Relaxed crystal structures

TlCr2Te4 (Fd-3m), relaxed in r2SCAN:
{"group": "Fd-3m", "origin": 2, "cell": {"a": 11.944}, "sites": [["Tl", "8a", 0.125, 0.125, 0.125], ["Cr", "16d", 0.5, 0.5, 0.5], ["Te", "32e", 0.2685, 0.2685, 0.2685]]}
